Relaxed point defects in PbO (Pbcm)

Each is one defect in a periodic cell, named by the atoms that it adds and removes. Nearby atoms may have rearranged, and its site needn't be the most stable one. Unless it was free, the lattice is the bulk crystal's, which may come from another functional.

O in place of one Pb atom (O33Pb31, charge -1, atomic moments summing to 0.9 μB), loosely relaxed in r2SCAN+rVV10:
64
Lattice="-5.9297 0 9.4126 5.9297 0 9.4126 -5.9297 11.0174 0" pbc="T T T"
O -5.164 8.719 1.126
O -0.863 0.39 1.165
Pb -1.255 2.628 1.186
Pb -1.385 5.69 3.277
O -0.704 2.188 3.538
Pb -4.591 8.31 3.496
O -5.095 10.513 3.511
Pb -1.337 0.004 3.559
Pb -1.247 2.762 5.802
O -5.057 3.289 5.818
O 0.921 3.272 5.841
O -6.741 6.031 5.815
O -0.728 6.049 5.823
O -0.74 0.524 5.889
Pb -4.575 5.485 5.908
Pb -7.302 8.188 5.887
Pb -1.39 8.196 5.853
O -5.128 8.721 5.857
Pb -4.527 10.875 5.952
Pb -1.358 0.102 8.186
Pb 4.582 0.074 8.182
O -0.752 2.267 8.209
Pb 1.41 2.789 8.231
O 0.791 4.981 8.185
O -5.134 5.075 8.203
Pb -1.408 5.563 8.219
O -0.839 7.75 8.206
O -6.788 7.756 8.222
O -5.142 10.445 8.23
Pb -7.284 5.528 8.34
Pb -4.612 8.181 8.342
Pb -4.457 2.984 8.399
O 0.847 3.28 10.535
O -0.885 6.009 10.516
O -7.337 6.228 10.534
Pb -7.447 8.405 10.476
Pb -10.508 10.948 10.499
Pb -4.559 10.979 10.549
O -0.777 0.552 10.563
Pb -1.319 2.738 10.572
Pb 1.329 5.506 10.565
Pb -1.408 8.219 10.563
O -5.181 8.779 10.583
O -5.014 2.802 10.658
O -5.017 5.702 12.026
Pb -4.411 2.463 12.833
Pb -4.671 8.267 12.829
Pb -1.335 0.091 12.928
O -0.762 2.281 12.915
Pb 1.405 2.848 12.935
O 0.825 5.027 12.88
Pb -1.378 5.56 12.921
O -0.834 7.78 12.885
O -6.882 7.879 12.876
O -5.101 10.515 12.896
O -4.61 4.823 13.016
O -0.766 0.54 15.256
Pb -1.271 2.755 15.336
O -5.164 8.802 15.257
Pb -4.548 10.964 15.25
Pb -4.531 5.464 15.415
O -0.694 2.231 17.648
Pb -4.604 8.3 17.608
O -5.124 10.487 17.615
